Relaxed surfaces of BaTi2Bi2 (I4/mmm)

Miller indices refer to the conventional cell with roughly a = 4.2 Å, c = 15.8 Å. A slab's termination, or an adsorbate's site, needn't be the most stable one. Unless it was free, the lattice is the bulk crystal's, which may come from another functional.

A (103) slab (8 Ba, 16 Bi and 16 Ti atoms), relaxed in r2SCAN:
40
Lattice="4.4082 0 0 0 20.3083 0 0 0 27.509" pbc="T T F"
Bi 0 10.016 8.221
Bi 2.204 20.17 8.221
Ti 2.204 2.594 8.503
Ti 0 12.748 8.503
Bi 0 4.293 8.894
Ba 2.204 7.349 8.938
Bi 2.204 14.448 8.894
Ba 0 17.503 8.938
Ti 0 1.39 9.691
Ti 2.204 11.544 9.691
Ti 2.204 0.118 11.176
Ti 0 10.272 11.176
Bi 0 7.342 11.706
Bi 2.204 17.496 11.706
Ba 2.204 4.296 11.965
Ba 0 14.45 11.965
Bi 0 1.464 12.57
Bi 2.204 11.618 12.57
Ti 2.204 8.786 12.907
Ti 0 18.94 12.907
Ti 0 7.324 14.602
Ti 2.204 17.478 14.602
Bi 0 4.491 14.939
Bi 2.204 14.645 14.939
Ba 2.204 1.66 15.544
Ba 0 11.814 15.544
Bi 2.204 8.767 15.803
Bi 0 18.921 15.803
Ti 2.204 5.837 16.333
Ti 0 15.991 16.333
Ti 0 4.566 17.818
Ti 2.204 14.72 17.818
Bi 0 1.662 18.615
Ba 0 8.761 18.571
Bi 2.204 11.816 18.615
Ba 2.204 18.915 18.571
Ti 2.204 3.362 19.006
Ti 0 13.516 19.006
Bi 2.204 6.094 19.288
Bi 0 16.248 19.288

A (104) slab (8 Ba, 16 Bi and 16 Ti atoms, net moment 1 μB), relaxed in r2SCAN with the first 15 atoms held:
40
Lattice="4.4082 0 0 0 23.419 0 0 0 27.4042" pbc="T T F"
Bi 2.204 7.191 12.224
Ti 2.204 4.288 12.252
Ba 0 10.143 12.252
Bi 2.204 13.094 12.279
Ti 2.204 15.998 12.252
Ti 0 2.629 13.702
Ti 0 14.338 13.702
Bi 0 17.241 13.675
Ba 2.204 20.193 13.702
Bi 0 23.144 13.73
Bi 2.204 3.872 15.125
Ti 2.204 0.969 15.153
Ba 0 6.824 15.153
Bi 2.204 9.775 15.18
Ti 2.204 12.678 15.153
Bi 0 6.508 7.672
Ba 2.204 4.009 8.251
Ti 0 9.118 8.53
Bi 2.204 10.693 9.128
Bi 2.204 16.336 9.288
Ti 2.204 7.689 9.387
Ba 0 13.614 9.572
Ti 2.204 19.028 9.971
Bi 0 20.652 10.535
Ti 0 6.113 10.665
Bi 0 3.057 10.771
Ti 0 17.615 10.834
Ba 2.204 0.142 11.081
Ba 2.204 16.699 16.393
Ti 0 11.078 16.597
Bi 0 13.924 16.63
Ti 0 22.759 16.554
Bi 0 19.739 16.827
Ti 2.204 21.341 17.442
Ba 0 3.336 17.855
Ti 2.204 9.175 17.989
Bi 2.204 0.614 18.109
Bi 2.204 6.233 18.308
Ti 0 7.778 19.151
Bi 0 10.54 19.38

A (105) slab (10 Ba, 20 Bi and 20 Ti atoms, net moment 1.9 μB), relaxed in r2SCAN:
50
Lattice="4.4082 0 0 0 26.895 0 0 0 28.4306" pbc="T T F"
Bi 0 5.682 8.013
Ba 2.204 3.12 8.184
Bi 2.204 18.956 8.29
Ti 0 8.258 9.031
Ti 2.204 21.567 9.179
Ti 2.204 6.604 9.824
Bi 2.204 9.715 9.831
Ti 0 20.021 10.01
Bi 0 23.069 9.96
Bi 0 1.818 10.562
Ba 0 12.677 10.644
Bi 2.204 15.454 10.678
Ti 0 4.851 10.906
Ba 2.204 25.852 10.858
Ti 2.204 18.353 11.108
Ti 2.204 3.037 12.068
Ti 0 16.404 12.304
Bi 2.204 5.86 12.577
Ba 0 8.798 12.741
Bi 0 19.246 12.8
Ba 2.204 22.146 12.956
Bi 2.204 11.762 13.293
Ti 0 1.173 13.445
Ti 2.204 14.667 13.548
Bi 0 25.131 13.529
Bi 2.204 2.368 14.902
Ti 0 12.832 14.883
Ti 2.204 26.326 14.986
Bi 0 15.737 15.138
Ba 0 5.352 15.475
Bi 2.204 8.252 15.631
Ba 2.204 18.701 15.69
Bi 0 21.638 15.853
Ti 2.204 11.095 16.127
Ti 0 24.461 16.362
Ti 0 9.146 17.323
Ti 2.204 22.648 17.525
Ba 0 1.647 17.573
Bi 0 12.045 17.753
Ba 2.204 14.821 17.787
Bi 2.204 25.681 17.868
Ti 2.204 7.478 18.421
Bi 2.204 4.429 18.47
Bi 0 17.783 18.6
Ti 0 20.895 18.607
Ti 0 5.931 19.251
Ti 2.204 19.241 19.4
Bi 0 8.543 20.141
Ba 0 24.379 20.247
Bi 2.204 21.816 20.418
